Relaxed point defects in Ca2SrB12O21 (Pmn21)

Each is one defect in a periodic cell, named by the atoms that it adds and removes. Nearby atoms may have rearranged, and its site needn't be the most stable one. Unless it was free, the lattice is the bulk crystal's, which may come from another functional.

One Ca vacancy (B72Ca11O126Sr6, net moment 2 μB), relaxed in r2SCAN:
215
Lattice="-10.6322 0 0 -21.2643 0 -12.6259 -21.2643 -13.1634 0" pbc="T T T"
B -49.122 -12.411 -12.603
B -46.567 -12.411 -12.603
Ca -42.529 -11.862 -12.607
B -38.501 -8.037 -12.592
B -35.924 -8.037 -12.592
B -35.915 -3.594 -12.609
B -27.878 -3.594 -12.609
O -46.432 -12.173 -11.177
O -38.625 -12.173 -11.177
O -44.919 -10.383 -11.197
O -40.138 -10.383 -11.197
O -38.655 -7.841 -11.163
O -35.77 -7.841 -11.163
O -34.284 -5.998 -11.179
O -29.509 -5.998 -11.179
O -28.009 -3.356 -11.184
O -25.152 -3.356 -11.184
O -29.528 -1.591 -11.192
O -23.633 -1.591 -11.192
O -42.529 -10.016 -10.972
O -31.896 -5.627 -10.895
O -21.264 -1.203 -10.932
O -44.012 -12.513 -10.821
O -41.045 -12.513 -10.821
O -41.049 -8.153 -10.784
O -33.376 -8.153 -10.784
O -33.384 -3.748 -10.736
O -30.409 -3.748 -10.736
B -45.207 -11.753 -10.601
B -39.85 -11.753 -10.601
B -39.862 -7.382 -10.586
B -34.563 -7.382 -10.586
Sr -37.213 -5.662 -10.639
B -29.245 -2.959 -10.605
B -23.916 -2.959 -10.605
Ca -37.213 -10.108 -10.506
B -41.24 -9.563 -10.503
B -33.185 -9.563 -10.503
B -33.204 -5.126 -10.487
B -30.589 -5.126 -10.487
Ca -26.58 -1.339 -10.523
B -22.552 -0.752 -10.507
B -19.976 -0.752 -10.507
O -39.588 -11.579 -9.089
O -34.837 -11.579 -9.089
O -41.11 -9.811 -9.076
O -33.315 -9.811 -9.076
O -34.834 -7.177 -9.073
O -28.959 -7.177 -9.073
O -33.331 -5.365 -9.056
O -30.462 -5.365 -9.056
O -28.957 -2.765 -9.082
O -24.204 -2.765 -9.082
O -22.693 -0.966 -9.072
O -19.836 -0.966 -9.072
O -37.213 -11.929 -8.853
O -26.58 -3.169 -8.869
O -37.213 -7.565 -8.819
O -38.696 -9.432 -8.726
O -35.729 -9.432 -8.726
O -28.08 -5.01 -8.684
O -25.081 -5.01 -8.684
O -25.113 -0.642 -8.715
O -17.416 -0.642 -8.715
B -39.878 -10.213 -8.497
B -34.547 -10.213 -8.497
Sr -31.896 -7.543 -8.514
B -29.244 -5.808 -8.468
B -23.917 -5.808 -8.468
Ca -21.264 -3.035 -8.463
B -23.918 -1.404 -8.491
B -18.611 -1.404 -8.491
B -38.491 -12.406 -8.394
B -35.934 -12.406 -8.394
Ca -42.529 -11.861 -8.407
B -35.927 -8.039 -8.377
B -27.866 -8.039 -8.377
B -27.873 -3.601 -8.391
B -25.287 -3.601 -8.391
O -38.634 -12.189 -6.967
O -35.791 -12.189 -6.967
O -34.285 -10.389 -6.987
O -29.508 -10.389 -6.987
O -28.018 -7.84 -6.953
O -25.142 -7.84 -6.953
O -29.512 -6.005 -6.97
O -23.648 -6.005 -6.97
O -25.164 -3.356 -6.966
O -17.364 -3.356 -6.966
O -23.641 -1.584 -6.981
O -18.887 -1.584 -6.981
O -31.896 -10.013 -6.763
O -21.264 -1.224 -6.765
O -21.264 -5.613 -6.713
O -41.058 -12.519 -6.606
O -33.367 -12.519 -6.606
O -33.382 -8.158 -6.57
O -30.411 -8.158 -6.57
O -22.753 -3.745 -6.641
O -19.775 -3.745 -6.641
B -39.858 -11.762 -6.389
B -34.567 -11.762 -6.389
B -29.225 -7.384 -6.367
B -23.936 -7.384 -6.367
Sr -26.58 -5.664 -6.406
B -23.928 -2.956 -6.391
B -18.601 -2.956 -6.391
Ca -37.213 -10.123 -6.298
B -33.187 -9.564 -6.289
B -30.606 -9.564 -6.289
B -22.554 -5.133 -6.279
B -19.974 -5.133 -6.279
Ca -15.948 -1.316 -6.286
B -19.989 -0.76 -6.288
B -11.908 -0.76 -6.288
O -34.837 -11.581 -4.882
O -28.956 -11.581 -4.882
O -33.314 -9.814 -4.865
O -30.478 -9.814 -4.865
O -28.956 -7.169 -4.869
O -24.205 -7.169 -4.869
O -22.707 -5.328 -4.853
O -19.821 -5.328 -4.853
O -18.346 -2.779 -4.881
O -13.55 -2.779 -4.881
O -19.859 -0.979 -4.858
O -12.038 -0.979 -4.858
O -37.213 -11.953 -4.659
O -15.948 -3.153 -4.669
O -26.58 -7.562 -4.61
O -28.064 -9.43 -4.533
O -25.097 -9.43 -4.533
O -25.096 -5.005 -4.457
O -17.432 -5.005 -4.457
O -17.433 -0.65 -4.505
O -14.463 -0.65 -4.505
B -29.241 -10.211 -4.292
B -23.919 -10.211 -4.292
Sr -21.264 -7.487 -4.307
B -23.914 -5.786 -4.256
B -18.615 -5.786 -4.256
B -18.633 -1.406 -4.282
B -13.264 -1.406 -4.282
B -35.932 -12.415 -4.188
B -27.861 -12.415 -4.188
Ca -31.896 -11.814 -4.231
B -27.867 -8.037 -4.175
B -25.294 -8.037 -4.175
B -17.236 -3.594 -4.179
B -14.66 -3.594 -4.179
Ca -21.264 -3.109 -4.113
O -27.995 -12.185 -2.762
O -25.166 -12.185 -2.762
O -29.497 -10.378 -2.781
O -23.664 -10.378 -2.781
O -23.649 -6.016 -2.769
O -18.88 -6.016 -2.769
O -17.35 -3.323 -2.76
O -14.547 -3.323 -2.76
O -12.993 -1.579 -2.772
O -8.272 -1.579 -2.772
O -25.139 -7.855 -2.749
O -17.389 -7.855 -2.749
O -21.264 -10.016 -2.558
O -21.264 -5.585 -2.489
O -19.732 -3.762 -2.451
O -12.164 -3.762 -2.451
O -10.632 -1.22 -2.467
O -33.372 -12.503 -2.439
O -30.421 -12.503 -2.439
O -22.743 -8.157 -2.362
O -19.785 -8.157 -2.362
B -29.218 -11.75 -2.192
B -23.943 -11.75 -2.192
B -23.933 -7.383 -2.17
B -18.595 -7.383 -2.17
Sr -15.948 -5.674 -2.22
B -18.6 -2.953 -2.173
B -13.297 -2.953 -2.173
Ca -26.58 -10.103 -2.079
B -22.552 -9.563 -2.082
B -19.976 -9.563 -2.082
Ca -15.948 -1.335 -2.076
B -11.938 -0.727 -2.07
B -9.326 -0.727 -2.07
B -19.977 -5.109 -2.036
B -11.92 -5.109 -2.036
O -28.954 -11.582 -0.68
O -24.207 -11.582 -0.68
O -22.682 -9.817 -0.66
O -19.846 -9.817 -0.66
O -18.314 -7.178 -0.66
O -13.583 -7.178 -0.66
O -13.556 -2.761 -0.681
O -7.708 -2.761 -0.681
O -19.807 -5.359 -0.644
O -12.09 -5.359 -0.644
O -12.114 -0.836 -0.649
O -9.15 -0.836 -0.649
O -26.58 -11.942 -0.447
O -15.948 -7.568 -0.401
O -15.948 -3.144 -0.442
O -25.098 -9.435 -0.309
O -17.431 -9.435 -0.309
O -17.43 -5.004 -0.272
O -14.466 -5.004 -0.272
O -6.777 -0.653 -0.273
O -3.855 -0.653 -0.273
B -23.916 -10.215 -0.084
B -18.613 -10.215 -0.084
Sr -21.264 -7.486 -0.127
B -18.608 -5.791 -0.069
B -13.288 -5.791 -0.069
B -7.998 -1.419 -0.059
B -2.634 -1.419 -0.059
